Relaxed point defects in PdP4F12 (I-43m)

Each is one defect in a periodic cell, named by the atoms that it adds and removes. Nearby atoms may have rearranged, and its site needn't be the most stable one. Unless it was free, the lattice is the bulk crystal's, which may come from another functional.

One interstitial S atom (F48P16Pd4S, charge +2), loosely relaxed in r2SCAN+rVV10:
69
Lattice="-8.0597 -8.0597 0 -8.0597 0 -8.0597 0 -8.0597 -8.0597" pbc="T T T"
P -9.422 -10.134 -14.933
P -14.72 -14.466 -14.594
S -8.157 -7.449 -13.957
F -13.855 -13.979 -13.442
F -9.422 -10.113 -13.396
P -10.853 -13.561 -13.165
P -13.311 -10.857 -13.211
Pd -11.966 -12.085 -11.864
F -9.27 -6.842 -10.996
F -6.66 -9.267 -10.891
F -10.925 -9.137 -10.856
F -6.706 -5.373 -10.762
P -10.769 -10.667 -10.596
F -9.208 -10.741 -10.602
P -13.22 -13.39 -10.514
F -4.921 -6.873 -10.524
P -15.294 -9.503 -9.665
F -7.158 -2.97 -9.658
F -13.824 -9.133 -9.418
P -9.35 -6.711 -9.437
F -9.25 -5.151 -9.363
P -9.138 -14.793 -9.331
P -6.675 -9.327 -9.325
F -10.9 -6.826 -9.283
F -6.841 -10.874 -9.17
F -8.953 -13.289 -9.116
F -10.989 -10.666 -9.052
F -5.129 -9.264 -9.093
F -2.592 -6.872 -9.098
F -5.171 -5.096 -8.974
Pd -8.026 -7.979 -8.113
Pd -8.377 -0.394 -8.045
F -13.708 -7.071 -7.456
F -6.995 -13.19 -7.285
F -9.325 -3.566 -7.175
F -2.851 -9.817 -7.103
F -5.272 -2.595 -7.101
F -2.761 -5.089 -6.991
F -9.185 -10.796 -6.842
F -10.863 -9.13 -6.763
F -5.182 -6.872 -6.804
F -5.221 -11.096 -6.696
P -9.302 -9.239 -6.748
P -6.739 -6.748 -6.73
F -6.83 -5.183 -6.72
F -11.195 -5.548 -6.634
F -6.983 -2.608 -5.516
P -5.411 -2.529 -5.54
P -2.819 -5.124 -5.426
F -5.294 -0.971 -5.397
F -2.852 -6.681 -5.265
F -9.106 -9.101 -5.202
F -6.903 -6.977 -5.193
F -9.297 -5.504 -5.224
F -5.208 -9.3 -5.148
F -1.298 -4.882 -5.15
F -6.794 -11.051 -4.953
F -11.061 -7.018 -4.808
Pd -4.195 -3.851 -4.202
F -7.381 -9.128 -3.076
F -5.202 -6.765 -2.953
F -1.311 -2.833 -3.021
P -5.378 -5.214 -2.851
P -2.863 -2.645 -2.862
F -9.051 -6.864 -2.793
F -6.947 -5.195 -2.827
F -2.851 -1.079 -2.779
F -5.145 -5.084 -1.31
F -2.916 -2.926 -1.321

One interstitial S atom (F48P16Pd4S, charge -1, atomic moments summing to 0.6 μB), loosely relaxed in r2SCAN+rVV10:
69
Lattice="-8.0597 -8.0597 0 -8.0597 0 -8.0597 0 -8.0597 -8.0597" pbc="T T T"
P -9.294 -9.363 -14.766
P -14.635 -14.916 -14.581
F -14.544 -13.341 -14.498
P -10.776 -13.291 -13.325
F -9.189 -9.391 -13.191
F -6.72 -7.075 -13.025
Pd -12.162 -11.953 -12.124
F -6.914 -9.153 -10.966
F -9.251 -10.946 -10.893
F -9.288 -6.772 -10.926
P -10.797 -10.753 -10.772
F -10.804 -9.183 -10.798
F -5.109 -6.798 -10.794
P -13.338 -13.307 -10.729
F -6.849 -5.222 -10.726
F -10.497 -13.938 -10.485
P -9.502 -14.806 -9.476
F -6.807 -10.867 -9.359
P -6.79 -9.308 -9.416
P -9.406 -6.71 -9.368
P -14.772 -9.347 -9.252
F -5.246 -9.122 -9.297
F -10.965 -6.791 -9.263
F -10.917 -10.925 -9.223
F -13.197 -9.326 -9.157
F -9.268 -5.16 -9.213
F -5.067 -5.088 -9.188
F -6.889 -2.847 -9.105
F -2.779 -7.481 -8.949
S -8.661 -13.263 -8.623
Pd -8.128 -8.057 -8.092
Pd -7.901 -0.037 -7.867
F -6.949 -5.201 -6.953
F -5.313 -10.742 -6.914
F -11 -9.129 -6.86
F -5.274 -6.855 -6.898
F -9.159 -2.857 -6.93
F -9.414 -10.862 -6.766
F -2.807 -9.321 -6.763
P -6.828 -6.751 -6.8
F -3.055 -5.282 -6.817
F -10.818 -5.209 -6.834
F -5.156 -2.957 -6.82
P -9.452 -9.302 -6.747
F -13.077 -7.083 -6.624
P -5.405 -10.666 -5.35
P -2.746 -5.438 -5.304
F -1.189 -5.327 -5.336
P -5.289 -2.865 -5.267
F -6.969 -10.753 -5.247
F -9.321 -9.119 -5.203
F -5.29 -9.107 -5.228
F -2.84 -6.997 -5.21
F -6.955 -6.825 -5.247
F -6.844 -2.982 -5.165
F -10.804 -6.784 -5.091
F -9.233 -5.044 -5.096
F -5.18 -1.314 -5.132
Pd -3.983 -4.136 -3.954
F -6.857 -5.249 -3.021
F -3.008 -1.202 -2.986
F -6.783 -9.32 -2.765
F -5.268 -6.985 -2.826
F -1.191 -2.703 -2.805
F -8.966 -7.486 -2.746
P -5.345 -5.427 -2.719
P -2.752 -2.714 -2.719
F -5.372 -5.331 -1.161
F -2.871 -2.699 -1.161

One interstitial S atom (F48P16Pd4S, charge +1, atomic moments summing to 0.8 μB), loosely relaxed in r2SCAN+rVV10:
69
Lattice="-8.0597 -8.0597 0 -8.0597 0 -8.0597 0 -8.0597 -8.0597" pbc="T T T"
Pd -15.871 -16.032 -15.848
P -9.171 -9.421 -14.806
F -14.512 -13.374 -14.397
P -14.444 -14.927 -14.305
P -10.773 -13.167 -13.378
F -9.047 -9.407 -13.267
F -6.582 -7.04 -12.783
Pd -12.195 -11.893 -12.148
F -6.963 -9.238 -10.974
F -9.29 -10.961 -10.906
F -9.293 -6.759 -10.942
P -10.832 -10.705 -10.799
F -10.801 -9.142 -10.809
P -13.381 -13.19 -10.712
F -5.085 -6.68 -10.663
F -6.883 -5.142 -10.701
F -10.515 -13.83 -10.525
P -9.653 -14.764 -9.664
P -6.839 -9.354 -9.418
P -9.412 -6.704 -9.381
F -10.955 -10.919 -9.252
F -6.918 -10.916 -9.318
F -5.283 -9.22 -9.327
F -10.973 -6.78 -9.276
P -14.843 -9.402 -9.182
F -9.272 -5.153 -9.221
F -5.086 -4.868 -9.187
F -2.695 -7.569 -9.05
F -13.305 -9.323 -9.047
F -7.015 -2.852 -8.983
S -8.496 -13.772 -8.519
Pd -8.141 -8.061 -8.109
F -6.997 -5.189 -7.006
F -9.005 -2.861 -7.048
F -9.391 -10.897 -6.87
F -5.342 -10.725 -6.944
F -2.644 -9.283 -6.88
F -11.012 -9.184 -6.901
F -5.294 -6.813 -6.917
F -2.981 -5.293 -6.866
F -10.828 -5.122 -6.879
P -9.458 -9.333 -6.794
P -6.855 -6.736 -6.828
F -5.17 -2.985 -6.835
F -12.914 -7.043 -6.386
P -5.453 -10.62 -5.387
F -1.16 -5.336 -5.354
F -7.008 -10.743 -5.272
F -5.352 -9.064 -5.271
F -2.782 -7.033 -5.287
F -6.991 -6.779 -5.27
P -2.723 -5.467 -5.332
P -5.296 -2.914 -5.277
F -9.346 -9.197 -5.24
F -6.854 -3.028 -5.185
F -10.667 -6.655 -5.086
F -9.248 -4.802 -5.144
F -5.206 -1.354 -5.138
Pd -3.99 -4.199 -3.977
F -6.884 -5.254 -2.972
F -3.038 -1.261 -3.009
F -5.34 -7.025 -2.783
F -1.201 -2.728 -2.811
F -6.906 -9.305 -2.659
F -9.052 -7.582 -2.702
P -5.354 -5.459 -2.712
P -2.765 -2.777 -2.735
F -2.878 -2.733 -1.173
F -5.375 -5.341 -1.148

One interstitial Ni atom (F48NiP16Pd4, charge +2, atomic moments summing to 1.8 μB), loosely relaxed in r2SCAN+rVV10:
69
Lattice="-8.0597 -8.0597 0 -8.0597 0 -8.0597 0 -8.0597 -8.0597" pbc="T T T"
P -9.359 -9.609 -14.738
P -14.798 -14.595 -14.531
Ni -8.83 -7.028 -14.279
P -10.967 -13.553 -13.403
P -13.267 -10.766 -13.411
F -13.987 -14.37 -13.237
F -9.296 -9.545 -13.173
Pd -12.018 -12.081 -12.001
F -9.221 -6.807 -11.006
F -6.806 -9.252 -10.886
F -10.951 -9.161 -10.807
F -6.69 -5.358 -10.79
F -9.298 -10.846 -10.68
F -4.953 -6.936 -10.699
P -13.203 -13.459 -10.604
P -10.845 -10.698 -10.616
P -14.949 -9.567 -9.564
F -6.886 -3.055 -9.495
P -9.321 -14.778 -9.357
F -13.429 -9.31 -9.384
P -9.334 -6.718 -9.433
P -6.728 -9.351 -9.324
F -10.888 -6.838 -9.338
F -9.237 -5.164 -9.309
F -6.854 -10.904 -9.2
F -5.174 -9.257 -9.184
F -9.106 -13.256 -9.137
F -11.035 -10.791 -9.08
F -2.797 -6.789 -9.143
F -5.071 -5.204 -9.07
Pd -8.059 -8.01 -8.09
F -13.751 -7.313 -7.291
F -6.652 -13.202 -7.12
F -2.925 -4.909 -6.997
F -5.069 -10.921 -6.889
F -11.257 -5.404 -6.869
F -5.325 -2.72 -6.904
F -9.18 -10.833 -6.804
F -2.835 -9.447 -6.845
F -10.902 -9.223 -6.776
F -5.222 -6.835 -6.81
F -6.892 -5.165 -6.828
F -9.255 -3.086 -6.847
P -9.339 -9.277 -6.728
P -6.783 -6.723 -6.745
F -2.732 -6.772 -5.572
P -2.841 -5.123 -5.459
F -9.416 -5.477 -5.382
F -1.218 -5.069 -5.365
P -5.419 -2.649 -5.348
F -6.742 -11.007 -5.233
F -5.182 -9.219 -5.24
F -9.175 -9.121 -5.181
F -6.938 -6.872 -5.198
F -6.968 -2.797 -5.213
F -5.335 -1.096 -5.193
F -11.197 -7.013 -5.135
Pd -4.086 -3.984 -4.077
F -6.987 -9.372 -3.038
F -5.196 -6.888 -2.901
F -1.222 -2.861 -2.892
F -9.294 -6.76 -2.847
F -2.842 -1.148 -2.813
F -6.891 -5.259 -2.742
P -5.334 -5.344 -2.737
P -2.767 -2.704 -2.73
F -5.103 -5.245 -1.202
F -2.847 -2.855 -1.181
Pd -0.213 -0.3 -0.148

One interstitial Ni atom (F48NiP16Pd4, charge +4, atomic moments summing to 3.5 μB), relaxed in r2SCAN+rVV10:
69
Lattice="-8.0597 -8.0597 0 -8.0597 0 -8.0597 0 -8.0597 -8.0597" pbc="T T T"
P -14.614 -14.862 -14.785
P -9.387 -9.17 -14.574
P -10.797 -13.365 -13.445
P -13.614 -11.023 -13.345
F -6.655 -6.834 -13.246
F -8.963 -9.139 -13.09
Pd -12.202 -12.167 -12.08
F -11.149 -9.132 -11.354
F -6.796 -9.252 -11.059
P -10.965 -10.744 -10.904
F -9.415 -10.707 -10.938
F -9.059 -7.146 -10.885
F -6.981 -5.095 -10.744
F -5.458 -6.894 -10.649
P -5.446 -5.334 -10.642
P -9.496 -14.745 -9.55
P -6.62 -9.424 -9.54
F -9.293 -13.214 -9.436
F -6.811 -10.955 -9.404
F -11.156 -10.465 -9.391
F -5.086 -9.33 -9.396
P -14.905 -9.025 -9.353
P -9.308 -7.073 -9.363
F -2.973 -6.76 -9.429
F -13.381 -8.793 -9.317
F -10.835 -7.29 -9.311
F -9.228 -5.556 -9.125
F -5.26 -5.107 -9.114
F -6.907 -2.483 -9.117
Pd -8.181 -15.878 -7.991
Pd -7.96 -8.277 -8.008
F -6.607 -13.331 -6.965
F -9.49 -10.822 -6.956
F -5.152 -2.945 -6.951
F -11.063 -9.045 -6.918
F -13.118 -7.067 -6.947
F -2.668 -5.315 -6.859
F -10.973 -5.111 -6.919
F -5.397 -10.787 -6.817
F -6.754 -5.468 -6.76
F -9.348 -2.616 -6.804
P -9.56 -9.291 -6.719
P -6.73 -6.982 -6.513
F -2.947 -9.077 -6.216
F -5.108 -7.102 -6.241
F -10.764 -6.864 -5.352
P -5.318 -2.753 -5.416
F -5.386 -1.196 -5.387
P -2.502 -5.104 -5.324
F -0.955 -5.059 -5.262
F -9.266 -5.041 -5.276
F -6.842 -3.046 -5.291
F -7.1 -11.084 -5.212
F -9.433 -9.255 -5.183
F -7.142 -7.047 -5.026
F -2.554 -6.761 -4.992
F -5.513 -9.371 -4.932
Ni -4.026 -8.069 -4.751
Pd -3.899 -3.944 -4.056
F -4.965 -6.975 -3.314
F -9.3 -6.882 -3.004
F -6.702 -5.383 -2.965
P -5.154 -5.359 -2.887
F -7.108 -8.948 -2.812
F -1.076 -2.944 -2.678
P -2.615 -2.717 -2.596
F -2.613 -1.157 -2.59
F -5.008 -5.618 -1.366
F -2.819 -2.957 -1.071

One interstitial Ni atom (F48NiP16Pd4), loosely relaxed in r2SCAN+rVV10:
69
Lattice="-8.0597 -8.0597 0 -8.0597 0 -8.0597 0 -8.0597 -8.0597" pbc="T T T"
P -15.012 -14.719 -14.871
P -9.458 -9.123 -14.863
P -10.794 -13.37 -13.46
P -13.372 -10.794 -13.434
F -9.27 -9.047 -13.301
F -7.01 -6.87 -13.312
Pd -12.089 -12.1 -12.115
F -9.185 -10.901 -11.074
F -5.201 -6.946 -11.06
F -10.854 -9.243 -10.964
F -6.881 -5.298 -10.961
P -13.383 -13.461 -10.858
P -10.73 -10.799 -10.858
F -6.915 -9.198 -10.857
F -9.17 -7.003 -10.802
P -9.384 -14.788 -9.476
F -9.284 -13.21 -9.507
P -14.638 -9.554 -9.489
F -2.899 -6.861 -9.487
F -13.085 -9.454 -9.353
F -10.726 -10.896 -9.295
P -6.779 -9.337 -9.306
P -9.354 -6.793 -9.266
F -5.223 -5.391 -9.295
F -9.246 -5.233 -9.251
F -6.706 -3.045 -9.339
F -6.894 -10.895 -9.224
F -5.221 -9.229 -9.224
F -10.915 -6.894 -9.222
Pd -15.922 -8.24 -8.358
Pd -8.055 -8.076 -7.951
Ni -1.187 -6.841 -7.203
F -10.931 -5.157 -6.951
F -6.934 -13.142 -6.864
F -5.157 -10.929 -6.924
F -2.974 -9.123 -6.885
F -13.436 -6.805 -6.913
F -6.856 -5.199 -6.852
F -9.327 -2.642 -6.877
F -9.278 -10.963 -6.79
F -10.92 -9.28 -6.836
F -5.171 -6.841 -6.816
F -5.242 -2.813 -6.848
P -9.369 -9.402 -6.677
P -6.73 -6.749 -6.686
F -2.578 -5.524 -6.623
F -6.873 -10.892 -5.309
F -5.203 -9.235 -5.286
F -10.895 -6.87 -5.331
F -9.236 -5.191 -5.315
P -5.398 -2.654 -5.302
F -6.949 -2.766 -5.219
F -5.273 -1.104 -5.221
F -9.306 -9.307 -5.118
F -6.808 -6.803 -5.125
P -2.757 -5.346 -5.006
F -2.946 -6.871 -4.742
F -1.221 -5.238 -4.746
Pd -4.102 -3.959 -3.965
F -6.652 -9.488 -2.99
F -9.21 -6.908 -2.981
F -5.266 -6.812 -2.755
F -6.956 -5.162 -2.783
F -1.227 -2.823 -2.789
F -2.858 -1.114 -2.791
P -5.407 -5.26 -2.659
P -2.776 -2.664 -2.669
F -5.28 -5.125 -1.112
F -2.889 -2.787 -1.12

One interstitial Ni atom (F48NiP16Pd4, charge -2), loosely relaxed in r2SCAN+rVV10:
69
Lattice="-8.0597 -8.0597 0 -8.0597 0 -8.0597 0 -8.0597 -8.0597" pbc="T T T"
P -14.983 -14.692 -14.838
P -9.605 -8.788 -14.583
P -13.414 -10.806 -13.285
F -6.795 -6.709 -13.259
F -9.515 -9.049 -12.994
Pd -11.967 -12.124 -12.219
P -13.22 -13.528 -10.965
F -9.018 -6.985 -10.996
F -5.143 -7.044 -10.981
F -6.727 -5.304 -11.04
F -6.906 -9.31 -10.875
P -10.887 -10.813 -10.775
F -11.222 -9.274 -10.773
F -9.32 -10.653 -10.684
F -13.99 -10.829 -10.173
F -10.843 -6.813 -9.538
P -9.283 -6.759 -9.473
F -9.129 -5.202 -9.459
F -5.083 -5.308 -9.398
F -9.232 -13.105 -9.262
P -14.897 -9.833 -9.28
P -6.804 -9.398 -9.316
F -2.855 -6.689 -9.343
P -9.336 -14.688 -9.208
F -11.124 -11.028 -9.23
F -6.938 -10.949 -9.181
F -5.245 -9.315 -9.214
F -13.65 -8.964 -8.853
Pd -8.073 -8.036 -8.048
Pd -8.334 -2.106 -7.79
Ni -0.4 -7.56 -7.668
F -10.735 -5.661 -7.164
F -5.123 -6.984 -7.101
F -13.436 -6.85 -7.032
F -6.662 -5.202 -6.992
F -6.869 -13.108 -6.872
F -9.311 -10.816 -6.812
F -5.461 -10.629 -6.79
F -10.975 -9.157 -6.827
P -6.647 -6.759 -6.837
F -2.938 -5.129 -6.794
F -5.224 -2.84 -6.822
P -9.422 -9.254 -6.703
F -3.134 -9.052 -6.605
F -9.753 -3.789 -6.365
P -10.471 -5.221 -5.65
F -8.958 -5.662 -5.38
F -6.579 -6.812 -5.277
P -5.43 -2.651 -5.285
F -5.417 -1.094 -5.251
F -9.309 -9.157 -5.15
F -10.925 -6.769 -5.199
P -2.816 -5.182 -5.242
F -6.974 -2.872 -5.214
F -1.264 -5.124 -5.117
F -6.899 -11.019 -4.978
F -3.033 -6.709 -5.018
F -5.349 -9.271 -4.878
Pd -4.107 -3.877 -3.954
F -5.231 -6.796 -2.828
F -6.918 -5.149 -2.816
F -1.238 -2.841 -2.841
F -9.076 -6.85 -2.694
P -5.369 -5.25 -2.693
P -2.774 -2.648 -2.632
F -2.804 -1.091 -2.644
F -7.26 -8.971 -2.474
F -5.247 -5.151 -1.143
F -2.841 -2.871 -1.088

One interstitial Ni atom (F48NiP16Pd4, charge -4), loosely relaxed in r2SCAN+rVV10:
69
Lattice="-8.0597 -8.0597 0 -8.0597 0 -8.0597 0 -8.0597 -8.0597" pbc="T T T"
P -14.495 -14.626 -15.295
P -9.063 -8.981 -14.122
Ni -7.65 -7.589 -13.897
P -13.353 -10.744 -13.483
P -10.855 -13.29 -13.434
F -9.942 -9.78 -13.012
F -6.664 -6.478 -12.395
Pd -12.372 -12.259 -12.173
F -9.404 -14.487 -10.985
P -5.782 -5.718 -10.964
F -9.571 -7.2 -10.923
F -9.593 -11.34 -10.804
F -7.553 -9.359 -10.791
P -11.132 -11.12 -10.654
F -11.099 -9.553 -10.705
F -5.447 -7.218 -10.605
F -7.259 -5.499 -10.439
F -3.904 -9.758 -10.02
F -13.339 -9.664 -9.455
P -14.921 -9.53 -9.525
F -5.227 -5.257 -9.471
P -9.36 -14.729 -9.418
P -9.636 -6.975 -9.362
F -9.789 -5.417 -9.445
P -6.893 -9.496 -9.294
F -2.85 -6.926 -9.267
F -11.175 -7.296 -9.216
F -7.122 -2.995 -9.219
F -11.211 -11.241 -9.09
F -9.42 -13.205 -9.014
F -7.543 -10.963 -8.957
Pd -8.263 -8.015 -7.993
F -6.453 -13.02 -6.976
F -9.402 -10.912 -6.879
F -4.837 -10.654 -6.92
F -2.309 -8.655 -6.914
F -5.341 -6.92 -6.926
F -12.909 -6.722 -6.901
F -2.982 -5.256 -6.891
F -6.882 -5.161 -6.94
F -10.854 -4.976 -6.921
P -6.911 -6.737 -6.819
F -5.45 -2.544 -6.765
F -8.703 -2.282 -6.806
F -11.058 -9.278 -6.75
P -9.474 -9.34 -6.738
F -6.835 -10.597 -5.683
F -10.648 -6.786 -5.404
F -1.199 -5.32 -5.358
P -2.77 -5.235 -5.336
F -9.277 -9.311 -5.186
F -6.935 -6.785 -5.23
F -9.343 -4.853 -5.152
P -5.354 -2.551 -5.194
F -5.03 -9.231 -5.065
F -3.038 -6.767 -5.092
F -5.383 -0.994 -4.997
F -6.875 -2.823 -4.919
Pd -3.965 -3.858 -4.08
F -1.143 -3.204 -3.08
F -6.943 -9.642 -3.042
F -5.171 -6.647 -2.826
F -1.931 -1.1 -2.805
P -5.21 -5.08 -2.724
F -6.769 -4.924 -2.702
P -2.605 -2.53 -2.588
F -4.944 -4.942 -1.188
F -2.209 -2.891 -1.095
Pd -7.7 -7.785 -0.502

One interstitial Ni atom (F48NiP16Pd4, charge -3, atomic moments summing to 0.6 μB), loosely relaxed in r2SCAN+rVV10:
69
Lattice="-8.0597 -8.0597 0 -8.0597 0 -8.0597 0 -8.0597 -8.0597" pbc="T T T"
F -13.804 -13.202 -14.949
P -14.277 -14.701 -14.713
P -9.474 -8.862 -14.607
F -15.731 -13.857 -13.868
P -13.468 -10.665 -13.294
F -13.801 -14.928 -13.214
P -10.729 -13.161 -13.184
F -9.492 -9.168 -13.043
Pd -12.165 -11.936 -11.962
F -9.182 -6.823 -10.968
F -6.937 -5.229 -10.957
F -6.725 -9.23 -10.918
F -9.302 -10.74 -10.773
F -10.978 -9.08 -10.761
P -13.459 -13.267 -10.677
P -10.859 -10.63 -10.663
F -5.178 -6.754 -10.662
F -13.444 -9.632 -9.635
P -15.002 -9.409 -9.416
P -6.682 -9.351 -9.352
P -9.325 -6.78 -9.414
F -6.706 -10.92 -9.272
F -10.889 -6.764 -9.328
F -7.29 -2.884 -9.286
F -9.494 -13.032 -9.212
F -5.129 -9.189 -9.204
F -2.937 -6.864 -9.2
F -9.123 -5.238 -9.231
F -10.976 -10.749 -9.115
F -5.463 -5.002 -9.134
P -9.474 -14.593 -8.887
Pd -8.136 -8.16 -8.125
Pd -15.749 -7.978 -7.985
F -12.813 -7.173 -7.185
F -3.289 -4.695 -7.219
F -5.594 -2.921 -7.062
F -9.201 -11.026 -6.856
F -2.938 -9.173 -6.877
F -7.615 -5.247 -6.87
F -9.088 -2.355 -6.874
F -5.183 -10.648 -6.78
P -9.355 -9.475 -6.794
F -10.919 -9.386 -6.807
F -4.297 -6.707 -6.766
Ni -1.253 -6.692 -6.725
F -10.654 -5.005 -6.683
P -7.068 -6.734 -6.578
P -3.138 -5.917 -5.96
P -5.425 -2.957 -5.498
F -6.944 -10.949 -5.26
F -5.201 -1.41 -5.315
F -9.189 -9.316 -5.245
F -7.798 -6.967 -5.163
F -6.961 -2.955 -5.149
F -5.481 -9.12 -5.031
F -10.676 -6.661 -5.019
F -3.295 -7.193 -4.751
F -9.241 -4.79 -4.802
Pd -4.102 -4.313 -4.328
P -2.793 -3.069 -3.055
F -1.219 -3.138 -3.113
F -2.893 -1.495 -3.126
F -5.585 -7.07 -2.96
P -5.424 -5.505 -2.989
F -6.962 -5.164 -2.999
F -7.289 -9.293 -2.893
F -9.084 -6.878 -2.374
F -2.906 -3.173 -1.483
F -5.214 -5.328 -1.44

One interstitial Ni atom (F48NiP16Pd4, charge -1, atomic moments summing to 0.6 μB), loosely relaxed in r2SCAN+rVV10:
69
Lattice="-8.0597 -8.0597 0 -8.0597 0 -8.0597 0 -8.0597 -8.0597" pbc="T T T"
P -15.087 -14.64 -14.467
P -9.53 -9.098 -14.468
P -13.409 -10.771 -13.465
P -10.774 -13.394 -13.4
F -9.468 -9.422 -12.93
F -6.712 -6.636 -12.926
Pd -12.095 -12.079 -12.151
F -6.918 -9.214 -10.988
F -9.256 -6.846 -11.018
P -13.324 -13.379 -10.767
F -9.244 -11.042 -10.803
P -10.796 -10.847 -10.769
F -5.08 -6.872 -10.808
F -10.799 -9.282 -10.746
F -6.828 -5.306 -10.74
P -14.591 -9.575 -9.571
F -13.028 -9.474 -9.471
P -9.389 -6.722 -9.468
F -6.62 -3.079 -9.467
P -6.797 -9.328 -9.433
F -10.947 -6.825 -9.374
F -9.277 -5.167 -9.358
F -6.902 -10.884 -9.322
F -5.24 -9.227 -9.335
F -11.003 -11.073 -9.24
F -5.033 -5.121 -9.238
F -9.395 -13.113 -9.018
F -3.012 -6.772 -9.019
P -9.524 -14.664 -8.808
Pd -15.795 -8.382 -8.297
Pd -8.107 -8.014 -8.161
F -9.234 -10.879 -7.216
F -5.237 -6.897 -7.214
F -5.249 -10.876 -6.964
F -10.961 -9.273 -7.018
F -6.84 -5.166 -7.023
P -9.402 -9.367 -6.92
P -6.75 -6.725 -6.921
F -10.818 -5.284 -6.906
F -5.208 -2.856 -6.877
Ni -0.962 -7.099 -6.793
F -13.634 -7.049 -6.829
F -9.06 -2.488 -6.841
F -6.736 -13.118 -6.656
F -2.992 -9.394 -6.65
F -3.142 -4.931 -6.624
P -2.245 -5.821 -5.628
F -9.3 -9.404 -5.362
F -6.717 -6.828 -5.363
F -6.902 -10.881 -5.296
F -5.246 -9.218 -5.301
F -3.561 -6.822 -5.27
F -1.246 -4.501 -5.282
P -5.245 -2.816 -5.307
F -10.885 -6.89 -5.186
F -9.22 -5.228 -5.177
F -5.159 -1.253 -5.151
F -6.807 -2.916 -5.148
Pd -4.053 -4.005 -3.839
F -6.618 -9.492 -3.075
F -6.891 -5.256 -2.904
F -2.786 -1.178 -2.899
F -5.302 -6.992 -2.811
F -1.058 -2.774 -2.804
P -5.341 -5.427 -2.712
P -2.623 -2.729 -2.709
F -9.187 -6.931 -2.268
F -5.361 -5.328 -1.141
F -2.726 -2.712 -1.139

One interstitial Ni atom (F48NiP16Pd4, charge +1, atomic moments summing to 1 μB), loosely relaxed in r2SCAN+rVV10:
69
Lattice="-8.0597 -8.0597 0 -8.0597 0 -8.0597 0 -8.0597 -8.0597" pbc="T T T"
P -14.819 -14.792 -14.814
P -9.478 -9.572 -14.837
P -13.455 -10.803 -13.41
F -9.44 -9.434 -13.285
F -6.973 -6.759 -13.275
P -10.806 -13.502 -13.245
Pd -12.159 -12.098 -12.101
F -5.386 -6.91 -11.072
F -9.261 -10.943 -10.998
F -7.008 -5.194 -10.975
P -13.519 -13.421 -10.865
F -6.919 -9.26 -10.931
F -9.286 -6.825 -10.898
P -10.809 -10.825 -10.813
F -10.906 -9.264 -10.84
F -10.984 -14.47 -10.018
F -9.046 -13.217 -9.446
P -6.796 -9.37 -9.375
P -9.641 -14.632 -9.272
F -10.839 -11.02 -9.257
F -6.93 -10.925 -9.268
P -14.626 -9.586 -9.252
F -5.234 -9.288 -9.286
P -9.357 -6.717 -9.336
F -5.351 -5.379 -9.301
F -6.664 -3.074 -9.268
F -13.084 -9.435 -9.172
F -10.911 -6.835 -9.195
F -9.251 -5.16 -9.228
Pd -8.041 -8.028 -8.056
Pd -7.851 -0.34 -7.82
Ni -1.732 -7.055 -7.212
F -7.025 -13.281 -7.016
F -2.971 -9.507 -6.974
F -9.278 -10.858 -6.89
F -5.362 -10.945 -6.909
F -10.928 -9.174 -6.9
F -9.316 -3.057 -6.859
P -9.374 -9.3 -6.759
F -5.141 -6.832 -6.845
F -13.266 -6.71 -6.768
F -6.848 -5.206 -6.785
F -2.73 -5.063 -6.83
F -5.238 -2.849 -6.84
P -6.712 -6.765 -6.743
F -10.733 -5.467 -6.746
F -5.231 -9.248 -5.274
F -2.519 -6.757 -5.292
P -5.387 -2.691 -5.294
F -6.949 -10.86 -5.172
F -9.301 -9.22 -5.197
F -6.819 -6.943 -5.194
P -2.645 -5.119 -5.224
F -6.937 -2.814 -5.2
F -5.278 -1.137 -5.22
F -1.111 -4.888 -5.107
F -10.992 -6.98 -4.958
F -9.266 -5.385 -4.9
Pd -4.043 -3.977 -3.988
F -5.147 -6.887 -2.851
F -6.884 -5.288 -2.915
F -1.192 -2.753 -2.786
F -6.753 -9.308 -2.709
P -5.343 -5.346 -2.717
P -2.745 -2.67 -2.656
F -2.883 -1.115 -2.694
F -8.855 -7.33 -2.312
F -5.305 -5.252 -1.16
F -2.851 -2.874 -1.115

One interstitial Ni atom (F48NiP16Pd4, charge +3, atomic moments summing to 0.8 μB), loosely relaxed in r2SCAN+rVV10:
69
Lattice="-8.0597 -8.0597 0 -8.0597 0 -8.0597 0 -8.0597 -8.0597" pbc="T T T"
P -9.43 -9.397 -15.055
P -14.493 -14.656 -15.016
F -14.725 -14.837 -13.5
F -9.355 -9.104 -13.54
P -13.43 -10.665 -13.332
P -10.64 -13.436 -13.123
Pd -12.099 -12.024 -12.093
F -9.201 -10.643 -11.296
F -10.958 -9.055 -11.152
F -5.391 -6.877 -11.133
F -7 -5.138 -11.129
P -10.724 -10.584 -10.99
F -6.907 -9.227 -10.965
P -13.527 -13.395 -10.947
F -9.218 -6.809 -10.871
F -14.823 -9.337 -10.617
F -9.511 -13.105 -9.933
F -3.042 -6.81 -9.675
F -10.62 -10.63 -9.43
P -6.838 -9.411 -9.426
F -5.412 -5.305 -9.388
P -9.656 -14.506 -9.329
F -6.92 -10.963 -9.347
P -9.311 -6.707 -9.323
F -5.306 -9.229 -9.228
F -10.854 -6.794 -9.167
F -9.124 -5.178 -9.154
P -14.564 -9.564 -9.114
F -13.031 -9.482 -9.077
F -6.753 -3.016 -9.011
Pd -8.14 -8.138 -8.012
Pd -15.859 -8.108 -7.907
Ni -1.312 -6.393 -7.304
F -2.877 -9.171 -7.236
F -6.626 -13.129 -7.062
F -5.422 -6.768 -6.975
F -12.965 -6.737 -7.022
F -9.326 -2.869 -6.988
F -3 -5.361 -6.859
F -9.278 -11.09 -6.75
F -5.227 -10.73 -6.823
F -10.89 -9.353 -6.783
F -7.16 -5.167 -6.839
F -5.18 -2.89 -6.833
P -6.952 -6.698 -6.699
P -9.351 -9.533 -6.635
F -10.547 -5.422 -6.619
F -1.341 -5.921 -5.375
P -5.311 -2.714 -5.287
F -6.916 -10.84 -5.178
F -3.398 -7.014 -5.18
F -6.924 -6.819 -5.151
P -2.969 -5.523 -5.212
F -6.86 -2.827 -5.182
F -5.181 -1.165 -5.216
F -9.236 -9.389 -5.094
F -5.295 -9.121 -5.1
F -10.771 -6.906 -4.794
F -9.125 -5.215 -4.747
Pd -4.012 -4.063 -3.993
F -2.843 -1.188 -2.751
F -5.205 -6.912 -2.71
P -5.329 -5.358 -2.655
F -6.883 -5.258 -2.712
F -1.164 -2.851 -2.738
P -2.716 -2.736 -2.663
F -8.874 -7.288 -2.288
F -5.14 -5.169 -1.12
F -2.88 -2.902 -1.123
